Relaxed structures: Fm-3m SrF2(110) on P-4m2 AlGaAs2(100) [zincblende (110)]

1 cell of SrF2(110) on 1 of AlGaAs2(100), with [1-10] along [010]; the film is strained by −1.8% and −2.1% in the plane and +1.8% along its normal. The learned potential PET-MAD placed the film on the substrate, for up to three pairs of terminations. DFT then relaxed up to 6 Å on each side of the interface, with the rest of the substrate held and the rest of the film rigid, and the same atoms of each slab alone.

The interface (6 Al, 12 As, 18 F, 6 Ga and 9 Sr atoms), relaxed in r2SCAN+rVV10:
51
Lattice="3.9959 0 0 0 5.6719 0 0 0 56" pbc="T T F"
As 1.995 4.082 7.349
Ga 3.993 5.254 8.041
Al 1.998 2.846 9.481
As 3.994 1.431 9.598
As 2.001 4.216 11.553
Ga 0.004 5.653 11.596
As 0 1.421 13.575
Al 1.998 2.836 13.575
Ga 0 0 15.573
As 1.998 4.251 15.573
As 0 1.421 17.571
Al 1.998 2.836 17.571
Ga 0 0 19.569
As 1.998 4.251 19.569
As 0 1.421 21.566
Al 1.998 2.836 21.566
Ga 0 0 23.564
As 1.998 4.251 23.564
As 3.995 1.418 25.56
Al 1.997 2.84 25.572
Ga 3.995 0.011 27.566
As 1.997 4.252 27.588
Al 1.996 2.635 29.429
As 3.994 1.313 29.632
F 1.996 3.531 31.006
Sr 3.994 4.847 31.856
F 1.996 0.246 32.38
F 3.993 3.347 33.853
Sr 1.995 1.861 34.073
F 3.993 0.504 34.163
F 1.995 0.484 36.142
F 1.995 3.282 36.089
Sr 3.993 4.72 36.096
F 3.993 0.44 38.181
Sr 1.995 1.878 38.181
F 3.993 3.316 38.181
F 1.995 0.48 40.259
F 1.995 3.276 40.259
Sr 3.993 4.714 40.259
F 3.993 0.44 42.337
Sr 1.995 1.878 42.337
F 3.993 3.316 42.337
F 1.995 0.483 44.423
F 1.995 3.271 44.424
Sr 3.992 4.713 44.392
F 3.993 0.439 46.467
Sr 1.994 1.878 46.548
F 3.993 3.316 46.467
Sr 3.994 4.713 48.42
F 1.996 0.405 48.553
F 1.997 3.346 48.559

The strained slab of Fm-3m SrF2(110) alone (18 F and 9 Sr atoms), relaxed in r2SCAN+rVV10:
27
Lattice="3.9959 0 0 0 5.6719 0 0 0 30.24" pbc="T T F"
F 1.994 0.382 6.828
F 1.993 3.323 6.819
Sr 3.991 4.689 6.959
Sr 1.991 1.855 8.831
F 3.991 0.417 8.914
F 3.99 3.293 8.913
F 1.992 0.462 10.957
F 1.993 3.251 10.957
Sr 3.991 4.692 10.987
F 3.99 0.42 13.043
Sr 1.992 1.858 13.043
F 3.99 3.296 13.043
F 1.992 0.46 15.121
F 1.992 3.256 15.121
Sr 3.99 4.694 15.121
F 3.99 0.42 17.199
Sr 1.992 1.858 17.198
F 3.99 3.296 17.198
F 1.993 0.463 19.285
F 1.992 3.251 19.286
Sr 3.99 4.694 19.254
F 3.991 0.42 21.328
F 3.99 3.296 21.329
Sr 1.991 1.858 21.41
Sr 3.991 4.693 23.282
F 1.994 0.385 23.415
F 1.994 3.326 23.421

The interface (6 Al, 12 As, 18 F, 6 Ga and 9 Sr atoms), relaxed in r2SCAN+rVV10:
51
Lattice="3.9959 0 0 0 5.6719 0 0 0 56" pbc="T T F"
As 3.987 1.241 7.338
Al 1.989 2.427 7.995
Ga 0 0.022 9.485
As 1.997 4.26 9.577
As 3.993 1.405 11.552
Al 1.996 2.828 11.577
Ga 0 0 13.563
As 1.998 4.251 13.563
As 0 1.421 15.561
Al 1.998 2.836 15.561
Ga 0 0 17.559
As 1.998 4.251 17.559
As 0 1.421 19.556
Al 1.998 2.836 19.556
Ga 0 0 21.554
As 1.998 4.251 21.554
As 0 1.421 23.552
Al 1.998 2.836 23.552
Ga 3.995 0.001 25.555
As 1.997 4.246 25.552
As 3.993 1.429 27.567
Al 1.995 2.851 27.571
Ga 3.993 5.415 29.337
As 1.995 4.115 29.645
F 3.993 0.645 31.146
Sr 1.995 1.948 31.894
F 3.993 3.124 32.299
F 1.994 0.459 33.882
F 1.994 3.271 34.149
Sr 3.992 4.655 34.059
F 3.991 0.396 36.096
Sr 1.993 1.835 36.108
F 3.992 3.272 36.141
F 1.993 0.426 38.19
F 1.993 3.222 38.19
Sr 3.991 4.66 38.19
F 3.991 0.386 40.268
Sr 1.993 1.825 40.267
F 3.991 3.262 40.267
F 1.993 0.426 42.345
F 1.993 3.222 42.345
Sr 3.991 4.66 42.345
F 3.991 0.381 44.433
Sr 1.993 1.824 44.4
F 3.992 3.265 44.432
F 1.993 0.426 46.475
F 1.994 3.222 46.475
Sr 3.99 4.66 46.557
Sr 1.994 1.823 48.429
F 3.993 0.456 48.568
F 3.993 3.188 48.561
